Relaxed structures from a DFT study of Ta on Hf's site in HfO2 (Pca21)

They can include metastable forms and reference structures, such as a clean host or a free molecule. Learned potentials proposed many of the starting structures, and made any amorphous part.

A periodic cell (Hf47O96Ta, charge -3), relaxed in HSE06:
144
Lattice="-5.2461 -10.0602 5.0588 -5.2461 5.0301 -10.1176 5.2461 -5.0301 -10.1176" pbc="T T T"
Hf -0.17 -1.128 -17.742
O -1.351 -4.782 -16.462
O -1.413 0.176 -16.461
O -0.692 -2.148 -15.874
Hf 0.13 -3.885 -15.179
Hf -2.438 -1.161 -15.178
Hf -2.669 -6.474 -14.901
Ta -4.916 -8.399 -14.693
O -1.214 -4.851 -13.878
O -3.833 -0.176 -13.916
O -1.206 0.223 -13.949
O -3.821 -5.102 -13.842
O 0.678 -2.866 -13.351
O -1.922 -2.133 -13.358
O -4.534 -2.829 -13.347
O -1.969 -7.092 -13.034
Hf -5.339 -6.249 -12.67
Hf -0.157 -1.149 -12.682
Hf -2.833 -8.89 -12.614
O -4.809 -8.246 -12.586
Hf -0.144 -6.173 -12.609
Hf 2.461 -3.851 -12.643
Hf -2.751 -3.829 -12.618
Hf -2.797 1.193 -12.645
O 3.721 -4.994 -11.503
O -3.96 -10.366 -11.379
O -1.349 -9.869 -11.394
O -3.979 -5.245 -11.359
O 1.187 -5.188 -11.361
O -4.03 -0.207 -11.385
O -1.398 0.196 -11.411
O -1.383 -4.798 -11.346
O -3.328 -2.859 -10.803
O 1.9 -2.849 -10.837
O -5.946 -2.178 -10.835
O -0.708 -2.143 -10.838
O -3.293 2.097 -10.777
O -5.929 -7.105 -10.674
O -0.632 -7.147 -10.725
O -3.212 -7.98 -10.626
Hf -5.048 -8.864 -10.209
Hf -2.441 -11.246 -10.138
Hf 0.189 -8.892 -10.106
Hf -2.419 -6.208 -10.101
Hf 2.817 -6.191 -10.125
Hf -5.075 -3.875 -10.122
Hf 0.163 -3.836 -10.116
Hf -2.457 -1.15 -10.122
Hf -5.071 1.155 -10.1
O -3.846 -10.259 -8.874
O -1.204 -9.882 -8.862
O 1.407 -5.225 -8.854
O -6.476 -4.838 -8.879
O 4.026 -4.799 -8.892
O -6.457 0.152 -8.86
O -1.218 0.197 -8.883
O -3.838 -5.219 -8.848
O -1.214 -4.831 -8.833
O -3.842 -0.197 -8.838
O -1.928 -12.225 -8.327
O -4.568 -7.912 -8.27
O 0.709 -7.898 -8.281
O -7.206 -7.163 -8.267
O 3.342 -7.203 -8.296
O -4.566 -2.875 -8.274
O 0.719 -2.859 -8.304
O -7.178 -2.197 -8.306
O -1.92 -2.172 -8.321
O -4.552 2.175 -8.295
O -1.924 -7.167 -8.238
Hf -0.152 -11.272 -7.582
Hf -2.802 -8.891 -7.623
Hf -5.428 -6.208 -7.607
Hf -0.158 -6.208 -7.583
Hf -8.111 -3.917 -7.625
Hf -2.809 -3.854 -7.586
Hf 2.467 -3.873 -7.616
Hf -0.175 -1.171 -7.622
Hf -2.814 1.189 -7.586
Hf 2.478 -8.909 -7.536
Hf -5.491 -1.186 -7.519
O -9.127 -5.417 -6.461
O -1.405 0.173 -6.37
O 1.188 -10.253 -6.291
O -4.023 -10.243 -6.35
O -1.41 -9.863 -6.348
O -4.024 -5.235 -6.331
O 1.217 -5.207 -6.325
O -6.629 -4.797 -6.346
O -1.409 -4.827 -6.317
O -4.03 -0.229 -6.309
O -8.794 -2.876 -5.981
O -0.777 -12.297 -5.877
O -3.316 -7.901 -5.774
O 1.921 -7.874 -5.769
O -5.954 -7.178 -5.781
O -0.688 -7.183 -5.756
O -3.358 -2.856 -5.782
O 1.94 -2.863 -5.785
O -0.702 -2.169 -5.807
O -3.313 2.113 -5.751
O -6.076 -2.19 -5.675
Hf -2.423 -11.226 -5.09
Hf -5.075 -8.874 -5.086
Hf -7.736 -6.168 -5.1
Hf -2.447 -6.203 -5.07
Hf -5.092 -3.865 -5.07
Hf 0.176 -3.841 -5.052
Hf -2.451 -1.164 -5.065
Hf 0.181 -8.888 -5.048
O -1.214 0.194 -3.85
O -3.844 -10.262 -3.833
O -1.229 -9.866 -3.829
O -9.134 -5.177 -3.842
O -3.841 -5.214 -3.804
O -6.477 -4.836 -3.822
O -1.213 -4.849 -3.802
O -3.83 -0.197 -3.783
O -1.874 -12.261 -3.293
O -4.548 -7.895 -3.272
O -1.923 -7.195 -3.257
O -1.922 -2.209 -3.304
O -7.188 -7.183 -3.239
O -4.582 -2.868 -3.23
O 0.692 -2.868 -3.242
Hf -2.78 -8.904 -2.57
Hf -5.431 -6.192 -2.55
Hf -0.175 -6.199 -2.53
Hf -2.798 -3.855 -2.531
Hf -0.18 -1.144 -2.499
O -4.018 -10.262 -1.327
O -1.389 -9.863 -1.309
O -4.018 -5.239 -1.265
O -1.415 -4.853 -1.268
O -3.314 -7.906 -0.769
O -5.961 -7.215 -0.77
O -3.317 -2.856 -0.74
O -0.692 -2.208 -0.714
Hf -5.079 -8.901 -0.063
Hf -2.442 -11.223 -0.021
Hf -2.456 -6.229 0.007
O -3.873 -10.24 1.178
O -3.815 -5.209 1.275
O -4.545 -7.871 1.675

A periodic cell (Hf47O96Ta, charge -4, net moment 1 μB), relaxed in HSE06:
144
Lattice="-5.2461 -10.0602 5.0588 -5.2461 5.0301 -10.1176 5.2461 -5.0301 -10.1176" pbc="T T T"
Hf -0.187 -1.104 -17.75
O -1.359 -4.793 -16.451
O -1.404 0.179 -16.444
O -0.686 -2.146 -15.856
Hf 0.151 -3.872 -15.159
Hf -2.437 -1.167 -15.16
Hf -2.644 -6.458 -14.954
Ta -4.825 -8.463 -14.839
O -3.809 -5.125 -13.859
O -1.19 -4.835 -13.868
O -3.839 -0.186 -13.897
O -1.203 0.225 -13.931
O -1.929 -2.144 -13.355
O -4.529 -2.834 -13.347
O 0.705 -2.849 -13.32
O -1.95 -7.085 -13.071
Hf -2.819 -8.873 -12.654
O -4.774 -8.197 -12.734
Hf -0.163 -1.142 -12.669
Hf -5.386 -6.26 -12.643
Hf -0.135 -6.158 -12.602
Hf -2.757 -3.846 -12.622
Hf 2.508 -3.782 -12.582
Hf -2.813 1.196 -12.644
O 3.655 -5.078 -11.523
O -3.975 -10.336 -11.391
O -1.351 -9.863 -11.406
O -3.989 -5.24 -11.364
O -4.051 -0.186 -11.369
O -1.457 0.191 -11.398
O 1.157 -5.163 -11.335
O -1.402 -4.804 -11.335
O -3.333 -2.855 -10.814
O -5.935 -2.172 -10.842
O -0.71 -2.138 -10.829
O -3.33 2.168 -10.812
O -3.226 -7.962 -10.687
O -0.64 -7.152 -10.732
O 1.916 -2.853 -10.739
O -5.901 -7.128 -10.648
Hf -2.434 -11.234 -10.166
Hf -5.024 -8.879 -10.173
Hf 0.185 -8.895 -10.107
Hf -2.432 -6.218 -10.096
Hf 2.774 -6.189 -10.1
Hf -5.078 -3.878 -10.123
Hf 0.146 -3.829 -10.09
Hf -2.471 -1.155 -10.119
Hf -5.085 1.171 -10.092
O -3.821 -10.257 -8.893
O -6.464 -4.852 -8.878
O 3.966 -4.757 -8.892
O -6.457 0.166 -8.857
O -1.223 0.198 -8.884
O -1.181 -9.888 -8.848
O -3.837 -5.215 -8.848
O 1.368 -5.244 -8.83
O -1.234 -4.841 -8.823
O -3.841 -0.189 -8.829
O -1.91 -12.227 -8.419
O -7.131 -2.203 -8.364
O -4.536 -7.906 -8.286
O 0.719 -7.894 -8.296
O -7.21 -7.162 -8.256
O 3.336 -7.191 -8.28
O -4.553 -2.865 -8.275
O 0.672 -2.906 -8.25
O -1.921 -2.175 -8.327
O -4.563 2.172 -8.283
O -1.925 -7.2 -8.246
Hf -8.097 -3.886 -7.667
Hf -0.107 -11.311 -7.605
Hf -2.787 -8.945 -7.569
Hf -5.426 -6.228 -7.605
Hf -0.176 -6.222 -7.584
Hf -2.808 -3.852 -7.582
Hf 2.432 -3.896 -7.557
Hf -0.159 -1.17 -7.649
Hf -2.813 1.202 -7.586
Hf 2.477 -8.906 -7.536
Hf -5.476 -1.17 -7.532
O -4.123 -10.153 -6.428
O -9.241 -5.211 -6.379
O -6.664 -4.793 -6.356
O -1.406 0.167 -6.376
O 1.169 -10.188 -6.33
O -1.397 -9.986 -6.291
O -4.04 -5.226 -6.331
O 1.202 -5.22 -6.305
O -1.42 -4.841 -6.307
O -4.03 -0.221 -6.296
O -8.784 -2.653 -6.195
O -0.828 -12.583 -6.144
O -3.306 -7.897 -5.772
O 1.923 -7.866 -5.76
O -5.959 -7.178 -5.786
O -0.699 -7.214 -5.769
O -3.349 -2.85 -5.775
O -0.697 -2.166 -5.806
O -3.318 2.133 -5.771
O 1.933 -2.917 -5.676
O -6.054 -2.19 -5.703
Hf -5.072 -8.902 -5.096
Hf -2.451 -6.214 -5.06
Hf -7.749 -6.136 -5.101
Hf -5.092 -3.856 -5.075
Hf 0.183 -8.899 -5.04
Hf 0.154 -3.835 -5.033
Hf -2.443 -1.152 -5.049
Hf -2.103 -11.452 -4.919
O -3.834 -10.293 -3.886
O -1.215 -9.83 -3.771
O -9.16 -5.237 -3.814
O -3.841 -5.211 -3.809
O -1.219 -4.859 -3.791
O -6.468 -4.844 -3.828
O -3.793 -0.163 -3.756
O -1.176 0.193 -3.842
O -4.539 -7.904 -3.285
O -7.192 -7.181 -3.269
O -1.921 -7.202 -3.26
O -1.911 -2.218 -3.31
O -4.576 -2.854 -3.245
O 0.664 -2.877 -3.204
O -2.055 -12.132 -2.919
Hf -2.788 -8.943 -2.606
Hf -5.423 -6.208 -2.566
Hf -0.175 -6.208 -2.524
Hf -2.801 -3.853 -2.533
Hf -0.183 -1.138 -2.482
O -4.009 -10.283 -1.337
O -1.378 -9.853 -1.282
O -4.03 -5.239 -1.276
O -1.429 -4.852 -1.266
O -3.307 -7.915 -0.813
O -5.966 -7.234 -0.822
O -3.329 -2.853 -0.752
O -0.704 -2.2 -0.686
Hf -5.072 -8.916 -0.097
Hf -2.429 -11.244 -0.036
Hf -2.46 -6.246 -0.014
O -3.855 -10.27 1.189
O -3.792 -5.205 1.256
O -4.503 -7.851 1.552
